Relaxed structures from a DFT study of an adatom of W on free-standing monolayer 2H-WSe2

They can include metastable forms and reference structures, such as a clean host or a free molecule. Learned potentials proposed many of the starting structures, and made any amorphous part.

A slab (Se162W82, charge -1, net moment 1 μB), relaxed in r2SCAN+rVV10:
244
Lattice="29.6926 0 0 -14.8463 25.7145 0 0 0 19" pbc="T T F"
Se -12.959 24.627 7.412
Se 6.613 7.622 7.631
Se 9.921 7.609 7.64
Se 3.299 7.661 7.645
Se 1.634 10.503 7.649
Se 4.95 10.495 7.614
Se 8.261 10.472 7.613
Se 11.57 10.461 7.632
Se 3.282 13.35 7.62
Se 6.593 13.336 7.604
Se 9.906 13.322 7.61
Se 13.216 13.317 7.635
Se 1.624 16.205 7.64
Se 4.925 16.196 7.618
Se 8.231 16.179 7.61
Se 11.551 16.176 7.624
Se 6.566 19.048 7.646
Se 9.86 19.027 7.639
Se 6.603 1.905 7.689
Se 9.907 1.9 7.691
Se 13.215 1.902 7.701
Se 16.528 1.906 7.732
Se 3.264 1.963 7.725
Se 4.959 4.769 7.667
Se 8.266 4.756 7.661
Se 11.572 4.751 7.675
Se 14.88 4.75 7.705
Se -0.015 7.643 7.725
Se 13.228 7.602 7.667
Se 16.533 7.597 7.706
Se 21.461 10.447 7.728
Se -4.953 10.464 7.728
Se -1.668 10.484 7.7
Se 14.875 10.456 7.665
Se 18.173 10.451 7.701
Se -6.602 13.327 7.702
Se -3.316 13.338 7.687
Se -0.023 13.349 7.654
Se 16.518 13.316 7.668
Se 19.807 13.318 7.695
Se -8.251 16.19 7.695
Se -4.964 16.197 7.688
Se -1.673 16.203 7.667
Se 14.86 16.178 7.652
Se 18.156 16.185 7.683
Se -9.897 19.046 7.698
Se 13.195 19.036 7.659
Se 16.498 19.045 7.681
Se -6.611 19.056 7.698
Se -3.318 19.059 7.684
Se -0.023 19.062 7.667
Se 3.274 19.06 7.653
Se -11.549 21.877 7.702
Se -8.255 21.91 7.698
Se -4.961 21.914 7.7
Se -1.663 21.916 7.691
Se 1.636 21.918 7.689
Se 4.932 21.918 7.698
Se 8.219 21.907 7.721
Se 14.78 21.909 7.72
Se -9.873 24.78 7.705
Se -6.597 24.764 7.703
Se -3.3 24.766 7.7
Se 0.003 24.77 7.706
Se 3.306 24.773 7.729
Se 19.849 1.906 7.788
Se -0.015 2.06 7.813
Se 18.192 4.746 7.753
Se 21.503 4.728 7.822
Se -1.655 4.776 7.844
Se 1.639 4.818 7.758
Se -3.305 7.604 7.788
Se 19.832 7.586 7.751
Se 23.121 7.571 7.787
Se 11.493 21.887 7.753
Se 13.055 24.697 7.808
Se 6.608 24.776 7.787
Se 9.882 24.761 7.841
Se 23.189 1.899 7.889
Se 24.798 4.683 7.89
Se 26.539 1.822 8.1
W -14.654 25.601 8.981
W 3.262 0.008 9.315
W 8.257 2.866 9.344
W 6.619 5.732 9.314
W 9.914 5.718 9.322
W 13.212 5.71 9.346
W 3.35 5.792 9.334
W 1.669 8.627 9.336
W 4.971 8.607 9.291
W 8.264 8.579 9.29
W 11.562 8.568 9.309
W 14.862 8.563 9.343
W 6.608 11.438 9.272
W 9.907 11.423 9.28
W 13.207 11.418 9.306
W 16.507 11.418 9.341
W 0 11.46 9.332
W 3.307 11.456 9.29
W -1.657 14.303 9.334
W 1.643 14.3 9.302
W 4.944 14.289 9.277
W 8.244 14.273 9.27
W 11.549 14.268 9.284
W 14.851 14.27 9.314
W 18.149 14.277 9.345
W 3.283 17.142 9.301
W 6.579 17.123 9.287
W 9.877 17.106 9.285
W 13.192 17.116 9.306
W 16.493 17.13 9.336
W -3.31 17.153 9.345
W -0.013 17.151 9.323
W 11.505 19.917 9.327
W -1.663 20.005 9.346
W 1.631 19.998 9.335
W 4.921 19.984 9.33
W 8.21 19.956 9.331
W 14.84 19.973 9.345
W 16.471 22.887 9.312
W 6.615 0.015 9.369
W 9.898 0.002 9.365
W 13.195 0 9.368
W 18.162 2.848 9.422
W 4.97 2.876 9.353
W 11.556 2.858 9.353
W 14.856 2.853 9.377
W 16.514 5.705 9.385
W 19.817 5.702 9.44
W -4.947 8.594 9.431
W -1.64 8.618 9.402
W 18.162 8.561 9.383
W 21.461 8.562 9.42
W -6.596 11.436 9.384
W 19.803 11.422 9.371
W -3.302 11.451 9.37
W -8.249 14.288 9.362
W -4.955 14.298 9.358
W -9.899 17.141 9.359
W -6.606 17.149 9.359
W -8.256 20.006 9.366
W -4.958 20.006 9.36
W 18.141 19.978 9.364
W 3.278 22.848 9.371
W 6.563 22.826 9.399
W 9.823 22.806 9.448
W -9.903 22.86 9.356
W -6.608 22.861 9.369
W -3.308 22.861 9.363
W -0.013 22.857 9.361
W 1.644 25.709 9.387
W 4.93 25.702 9.431
W 21.473 2.835 9.498
W 1.68 2.963 9.471
W 23.128 5.7 9.497
W -3.279 5.754 9.513
W 0.007 5.805 9.452
W 13.12 22.778 9.466
W 8.224 25.677 9.511
W 24.805 2.822 9.604
W -1.515 3.068 9.707
W 11.433 25.491 9.703
W 28.774 0.53 10.908
Se 4.969 10.51 10.95
Se 8.254 10.488 10.945
Se 6.599 13.334 10.938
Se 9.892 13.324 10.942
Se 8.23 16.157 10.946
Se 3.342 1.908 11.029
Se 6.614 1.927 11.023
Se 9.9 1.918 11.018
Se 13.192 1.907 11.03
Se 4.986 4.799 10.997
Se 8.261 4.785 10.99
Se 11.549 4.773 11.004
Se 14.843 4.764 11.033
Se 6.618 7.649 10.961
Se 9.903 7.633 10.971
Se 13.196 7.625 10.997
Se 16.493 7.622 11.034
Se 3.349 7.699 10.987
Se -1.631 10.54 11.035
Se 1.678 10.535 10.985
Se 11.546 10.479 10.962
Se 14.842 10.476 10.994
Se 18.142 10.48 11.029
Se 13.188 13.323 10.965
Se 16.488 13.328 10.997
Se 19.79 13.337 11.024
Se -6.599 13.353 11.033
Se -3.294 13.365 11.019
Se 0.01 13.365 10.989
Se 3.307 13.352 10.955
Se -8.253 16.194 11.026
Se -4.951 16.203 11.02
Se -1.651 16.203 11
Se 1.646 16.193 10.974
Se 4.938 16.175 10.954
Se 11.532 16.16 10.954
Se 14.833 16.168 10.982
Se 18.135 16.182 11.01
Se -9.903 19.045 11.031
Se -0.011 19.042 11
Se 3.278 19.024 10.988
Se 6.563 18.994 10.981
Se 9.854 18.964 10.981
Se 13.183 18.996 10.989
Se 16.484 19.022 11.016
Se -6.605 19.053 11.027
Se -3.305 19.051 11.016
Se -11.584 21.921 10.998
Se -8.265 21.913 11.032
Se -4.957 21.907 11.029
Se -1.661 21.9 11.022
Se 1.626 21.884 11.021
Se 4.905 21.856 11.033
Se 14.865 21.865 11.024
Se -13.341 24.845 10.974
Se -9.931 24.783 11.001
Se -6.599 24.767 11.036
Se -3.304 24.764 11.031
Se -0.016 24.753 11.037
Se 16.485 1.896 11.059
Se 19.778 1.882 11.114
Se 18.14 4.759 11.08
Se 21.447 4.761 11.14
Se 1.767 4.94 11.057
Se 19.795 7.627 11.078
Se 23.104 7.646 11.113
Se -3.285 7.713 11.11
Se 0.052 7.738 11.063
Se -4.943 10.523 11.061
Se 21.446 10.492 11.055
Se 11.451 21.713 11.052
Se 8.172 21.8 11.059
Se 3.263 24.733 11.063
Se 6.525 24.702 11.108
Se 23.09 1.868 11.202
Se 24.773 4.784 11.202
Se 9.703 24.613 11.247
Se 26.495 1.844 11.313
Se -1.619 5.006 11.251
Se 0.206 2.55 11.588
Se 12.739 24.258 11.585

A slab (Se72W37, charge -2), relaxed in r2SCAN+rVV10:
109
Lattice="19.7951 0 0 -9.8975 17.143 0 0 0 19" pbc="T T F"
Se -7.952 16.019 7.374
Se 6.616 1.906 7.74
Se 4.956 4.756 7.725
Se 3.288 7.635 7.706
Se 6.613 7.61 7.715
Se -4.937 10.453 7.749
Se -1.657 10.474 7.747
Se 1.63 10.488 7.724
Se 4.93 10.477 7.705
Se 8.257 10.473 7.725
Se 11.555 10.46 7.74
Se -6.56 13.272 7.71
Se -3.278 13.321 7.724
Se -0.001 13.342 7.746
Se -4.876 16.188 7.71
Se -1.623 16.193 7.749
Se 3.249 1.949 7.762
Se 9.938 1.906 7.792
Se 11.592 4.736 7.816
Se -1.665 4.782 7.846
Se 1.625 4.786 7.804
Se 8.278 4.751 7.751
Se -3.306 7.603 7.808
Se -0.019 7.626 7.768
Se 9.922 7.598 7.751
Se 13.216 7.583 7.792
Se 3.284 13.347 7.767
Se 6.565 13.342 7.803
Se 9.835 13.354 7.761
Se 1.66 16.205 7.808
Se 4.924 16.194 7.846
Se 13.269 1.902 7.89
Se -0.045 2.027 7.881
Se 14.885 4.701 7.89
Se 8.121 16.169 7.88
Se 16.6 1.845 8.098
W -9.593 16.969 9.017
W -8.204 14.307 9.314
W -6.595 17.093 9.314
W 6.625 0 9.404
W 4.959 2.854 9.395
W 8.255 2.855 9.423
W 6.607 5.712 9.389
W 9.909 5.708 9.433
W 3.33 5.761 9.389
W -4.952 8.588 9.448
W -1.65 8.602 9.439
W 1.653 8.597 9.395
W 4.949 8.571 9.367
W 8.255 8.564 9.389
W 11.552 8.566 9.423
W -6.585 11.405 9.404
W -3.299 11.434 9.409
W -0.01 11.435 9.405
W 3.279 11.414 9.394
W 6.574 11.379 9.388
W 9.906 11.421 9.394
W -4.928 14.274 9.37
W -1.654 14.284 9.409
W 1.624 14.272 9.438
W -0.016 17.138 9.447
W 11.559 2.845 9.495
W 1.641 2.935 9.516
W 13.213 5.71 9.495
W -3.289 5.753 9.527
W -0.016 5.783 9.489
W 4.883 14.265 9.488
W 8.176 14.254 9.515
W 3.272 17.115 9.526
W 14.872 2.842 9.605
W -1.578 3.095 9.717
W 6.43 16.962 9.716
W 18.814 0.567 10.753
Se 3.32 1.857 11.044
Se 6.596 7.62 11.041
Se 3.32 7.654 11.05
Se 4.929 10.441 11.049
Se -6.603 13.347 11.023
Se 9.949 13.338 11.044
Se -8.285 16.212 10.991
Se -4.963 16.188 11.024
Se 6.591 1.903 11.071
Se 9.871 1.899 11.118
Se 4.961 4.763 11.052
Se 8.238 4.766 11.077
Se 11.534 4.77 11.135
Se 1.732 4.902 11.101
Se 9.889 7.625 11.077
Se 13.188 7.645 11.118
Se -3.307 7.698 11.133
Se 0.026 7.706 11.107
Se -4.948 10.504 11.092
Se -1.654 10.509 11.086
Se 1.641 10.482 11.065
Se 8.253 10.465 11.051
Se 11.545 10.483 11.071
Se 6.518 13.192 11.1
Se -3.313 13.342 11.066
Se -0.03 13.321 11.086
Se 3.238 13.268 11.106
Se -1.673 16.177 11.091
Se 1.578 16.158 11.132
Se 13.167 1.887 11.207
Se 14.847 4.797 11.207
Se 16.533 1.883 11.313
Se -1.65 5.003 11.288
Se 4.741 16.071 11.286
Se 0.148 2.514 11.626
Se 7.795 15.757 11.625

A slab (Se72W37, charge -2), relaxed in rev-vdW-DF2:
109
Lattice="19.8263 0 0 -9.9132 17.1701 0 0 0 19" pbc="T T F"
Se -7.97 16.047 7.352
Se 6.626 1.907 7.723
Se 3.251 1.95 7.746
Se 4.964 4.76 7.702
Se 8.294 4.756 7.73
Se -0.021 7.636 7.747
Se 3.292 7.647 7.68
Se 6.626 7.621 7.691
Se 9.941 7.609 7.73
Se -4.946 10.47 7.732
Se -1.662 10.49 7.728
Se 1.63 10.505 7.701
Se 4.937 10.495 7.68
Se 8.273 10.491 7.702
Se 11.575 10.479 7.723
Se -6.579 13.299 7.7
Se -3.288 13.345 7.709
Se -0.003 13.365 7.728
Se 3.29 13.371 7.746
Se 9.85 13.379 7.745
Se -4.894 16.218 7.7
Se -1.628 16.219 7.732
Se 9.956 1.907 7.774
Se 11.615 4.741 7.799
Se -1.667 4.782 7.827
Se 1.625 4.791 7.785
Se -3.311 7.61 7.793
Se 13.24 7.594 7.774
Se 6.577 13.367 7.784
Se 1.667 16.232 7.792
Se 4.939 16.223 7.827
Se 13.296 1.903 7.875
Se -0.049 2.026 7.855
Se 14.914 4.704 7.875
Se 8.134 16.2 7.854
Se 16.637 1.842 8.092
W -9.612 16.996 9.02
W -8.228 14.343 9.319
W -6.623 17.123 9.319
W 6.634 0 9.406
W 4.966 2.859 9.392
W 8.269 2.858 9.42
W 6.619 5.72 9.382
W 9.927 5.716 9.428
W 3.337 5.771 9.38
W -4.959 8.602 9.447
W -1.652 8.614 9.437
W 1.655 8.61 9.387
W 4.957 8.585 9.357
W 8.269 8.578 9.381
W 11.572 8.58 9.42
W -6.596 11.424 9.406
W 3.285 11.432 9.387
W 6.584 11.395 9.379
W 9.921 11.44 9.392
W -3.306 11.453 9.409
W -0.011 11.453 9.401
W -4.94 14.299 9.372
W -1.659 14.307 9.409
W 1.627 14.294 9.436
W -0.016 17.164 9.447
W 11.58 2.847 9.494
W 1.638 2.936 9.514
W 13.238 5.718 9.494
W -3.289 5.756 9.528
W -0.017 5.79 9.487
W 4.89 14.29 9.486
W 8.19 14.284 9.512
W 3.284 17.141 9.528
W 14.9 2.844 9.608
W -1.569 3.099 9.721
W 6.445 16.98 9.72
W 18.859 0.559 10.796
Se 6.607 7.633 11.048
Se -6.621 13.372 11.04
Se -8.32 16.249 11.029
Se -4.978 16.217 11.04
Se 3.325 1.864 11.061
Se 6.601 1.908 11.086
Se 9.887 1.901 11.132
Se 4.968 4.773 11.062
Se 8.251 4.775 11.088
Se 11.554 4.776 11.148
Se 1.738 4.914 11.111
Se 9.904 7.637 11.087
Se -3.31 7.709 11.147
Se 0.028 7.718 11.119
Se 3.326 7.667 11.058
Se 13.21 7.657 11.132
Se -4.956 10.521 11.108
Se -1.656 10.526 11.1
Se 1.645 10.497 11.074
Se 4.937 10.456 11.057
Se 8.264 10.481 11.061
Se 11.562 10.499 11.086
Se 6.527 13.208 11.109
Se -0.03 13.341 11.1
Se 3.243 13.287 11.119
Se -3.321 13.364 11.083
Se 9.961 13.359 11.061
Se -1.676 16.202 11.108
Se 1.582 16.182 11.147
Se 13.19 1.888 11.225
Se 14.873 4.803 11.225
Se 16.567 1.882 11.332
Se -1.648 5.012 11.31
Se 4.749 16.092 11.309
Se 0.155 2.533 11.648
Se 7.798 15.77 11.646

A slab (Se162W82, charge -2), relaxed in r2SCAN+rVV10:
244
Lattice="29.6926 0 0 -14.8463 25.7145 0 0 0 19" pbc="T T F"
Se -12.905 24.594 7.378
Se 4.946 10.489 7.645
Se 8.255 10.473 7.642
Se 3.286 13.345 7.648
Se 6.594 13.336 7.635
Se 9.904 13.329 7.641
Se 4.932 16.196 7.648
Se 8.236 16.187 7.645
Se 6.597 1.902 7.695
Se 9.907 1.9 7.695
Se 13.213 1.903 7.709
Se 16.521 1.907 7.744
Se 4.939 4.759 7.695
Se 8.254 4.756 7.678
Se 11.564 4.755 7.688
Se 14.872 4.755 7.719
Se 3.288 7.646 7.679
Se 6.6 7.616 7.659
Se 9.911 7.611 7.662
Se 13.218 7.608 7.686
Se 16.523 7.604 7.724
Se -4.954 10.469 7.744
Se -1.666 10.482 7.722
Se 1.634 10.496 7.678
Se 11.563 10.467 7.658
Se 14.867 10.463 7.686
Se 18.165 10.458 7.719
Se 21.455 10.453 7.744
Se -6.599 13.325 7.714
Se -3.31 13.334 7.703
Se -0.016 13.343 7.676
Se 13.21 13.326 7.662
Se 16.511 13.323 7.688
Se 19.804 13.32 7.709
Se -8.242 16.181 7.7
Se -4.952 16.188 7.696
Se -1.661 16.196 7.681
Se 1.634 16.2 7.662
Se 11.55 16.19 7.658
Se 14.854 16.189 7.677
Se 18.154 16.185 7.695
Se -9.878 19.029 7.695
Se -6.589 19.04 7.695
Se -3.3 19.048 7.688
Se 9.868 19.044 7.679
Se -0.01 19.055 7.681
Se 3.283 19.057 7.676
Se 6.574 19.052 7.678
Se 13.194 19.058 7.694
Se 16.497 19.051 7.695
Se -11.506 21.848 7.686
Se -8.22 21.889 7.686
Se -4.938 21.901 7.695
Se -1.649 21.909 7.696
Se 1.644 21.913 7.703
Se 4.936 21.916 7.722
Se -9.827 24.755 7.686
Se -6.572 24.755 7.696
Se -3.287 24.762 7.7
Se 0.007 24.767 7.714
Se 3.302 24.77 7.744
Se 3.239 1.947 7.754
Se 19.834 1.908 7.803
Se 21.488 4.737 7.837
Se 1.619 4.793 7.798
Se 18.181 4.751 7.768
Se -3.311 7.612 7.81
Se -0.02 7.636 7.758
Se 19.822 7.594 7.768
Se 23.111 7.583 7.803
Se 8.224 21.914 7.758
Se 11.505 21.916 7.798
Se 14.78 21.936 7.754
Se 6.599 24.776 7.81
Se 23.161 1.902 7.907
Se -0.052 2.028 7.903
Se 24.78 4.705 7.907
Se -1.668 4.789 7.857
Se 13.063 24.746 7.903
Se 9.865 24.764 7.857
Se 26.489 1.849 8.115
W -14.54 25.537 9.032
W 6.607 5.722 9.337
W 9.905 5.716 9.338
W 4.961 8.599 9.321
W 8.255 8.576 9.315
W 11.554 8.57 9.331
W 6.603 11.437 9.302
W 9.902 11.426 9.308
W 13.202 11.424 9.331
W 3.305 11.452 9.319
W 1.646 14.298 9.326
W 4.944 14.288 9.306
W 8.244 14.278 9.302
W 11.547 14.277 9.315
W 14.849 14.278 9.337
W -0.007 17.147 9.34
W 3.287 17.14 9.326
W 6.581 17.127 9.319
W 9.88 17.118 9.321
W 13.195 17.132 9.337
W -9.862 22.837 9.343
W -13.142 22.87 9.307
W -11.531 25.661 9.307
W 6.64 -0.001 9.364
W 13.198 -0.002 9.373
W 4.962 2.857 9.368
W 8.255 2.858 9.352
W 11.553 2.857 9.36
W 14.849 2.855 9.387
W 18.149 2.852 9.436
W 13.203 5.712 9.361
W 16.503 5.71 9.401
W 3.333 5.777 9.37
W -4.957 8.605 9.449
W -1.647 8.622 9.427
W 1.664 8.622 9.368
W 14.853 8.568 9.362
W 18.153 8.567 9.401
W 21.451 8.571 9.436
W -6.598 11.44 9.399
W 16.501 11.424 9.36
W 19.799 11.427 9.387
W -3.302 11.453 9.39
W 0 11.459 9.357
W -8.245 14.286 9.373
W -4.95 14.295 9.37
W -1.652 14.3 9.352
W 18.149 14.281 9.36
W -9.887 17.133 9.364
W -6.594 17.14 9.363
W -3.3 17.146 9.354
W 16.498 17.137 9.351
W 11.51 19.94 9.369
W -11.525 19.965 9.363
W -8.232 19.99 9.361
W -4.941 19.996 9.359
W -1.653 19.999 9.354
W 1.636 19.995 9.352
W 4.923 19.985 9.357
W 8.211 19.963 9.368
W 14.852 19.989 9.367
W -6.582 22.848 9.361
W 3.277 22.847 9.389
W 6.556 22.83 9.427
W -3.294 22.855 9.364
W -0.008 22.854 9.37
W -4.935 25.71 9.364
W 1.639 25.709 9.399
W 4.916 25.705 9.449
W 21.451 2.843 9.513
W 1.648 2.947 9.516
W 19.804 5.709 9.455
W 23.11 5.716 9.513
W -3.289 5.767 9.536
W -0.01 5.799 9.488
W 9.819 22.824 9.487
W 13.119 22.814 9.516
W 8.208 25.679 9.536
W 24.764 2.845 9.624
W -1.585 3.105 9.732
W 11.365 25.534 9.732
W 28.704 0.571 10.757
Se 3.337 1.86 11.032
Se 6.615 1.907 11.026
Se 9.899 1.908 11.022
Se 13.187 1.904 11.038
Se 4.976 4.776 11.019
Se 8.255 4.773 11.004
Se 11.542 4.768 11.016
Se 14.834 4.764 11.047
Se 6.61 7.638 10.986
Se 9.897 7.628 10.991
Se 13.188 7.625 11.014
Se 3.34 7.687 11.019
Se 1.674 10.532 11.013
Se 4.965 10.504 10.978
Se 8.25 10.484 10.971
Se 11.541 10.48 10.986
Se 14.837 10.481 11.014
Se 18.137 10.486 11.047
Se 3.307 13.35 10.983
Se 6.598 13.334 10.967
Se 9.892 13.328 10.971
Se 13.188 13.33 10.99
Se 16.488 13.335 11.016
Se 19.791 13.342 11.038
Se -6.597 13.355 11.047
Se -3.292 13.366 11.036
Se 0.01 13.364 11.011
Se -8.243 16.192 11.033
Se -4.943 16.201 11.029
Se -1.646 16.201 11.015
Se 1.648 16.192 10.996
Se 4.938 16.176 10.982
Se 8.232 16.163 10.978
Se 11.537 16.171 10.985
Se 14.84 16.179 11.004
Se 18.143 16.188 11.022
Se -9.879 19.036 11.032
Se -6.588 19.045 11.027
Se -3.296 19.046 11.023
Se -0.007 19.039 11.015
Se 3.278 19.024 11.011
Se 6.562 18.999 11.013
Se 9.859 18.979 11.018
Se 13.198 19.017 11.019
Se 16.502 19.033 11.026
Se -11.53 21.897 10.999
Se -8.234 21.897 11.025
Se -4.941 21.897 11.027
Se -1.655 21.895 11.029
Se 1.625 21.883 11.036
Se 14.904 21.895 11.032
Se -13.213 24.772 10.989
Se -9.882 24.751 10.999
Se -6.579 24.753 11.032
Se -3.298 24.757 11.033
Se -0.018 24.75 11.047
Se 16.474 1.897 11.071
Se 19.76 1.887 11.13
Se 18.128 4.763 11.094
Se 1.743 4.92 11.096
Se 16.484 7.626 11.051
Se 19.785 7.634 11.094
Se -3.299 7.723 11.131
Se 0.042 7.736 11.092
Se 23.092 7.658 11.13
Se -4.947 10.53 11.08
Se -1.635 10.542 11.059
Se 21.441 10.499 11.071
Se 11.457 21.744 11.096
Se 8.167 21.81 11.092
Se 4.899 21.859 11.058
Se 3.253 24.734 11.08
Se 6.509 24.71 11.131
Se 23.059 1.879 11.223
Se 21.432 4.769 11.155
Se 24.749 4.806 11.223
Se 26.425 1.886 11.329
Se -1.641 5.023 11.295
Se 9.675 24.624 11.294
Se 0.153 2.521 11.621
Se 12.739 24.321 11.622
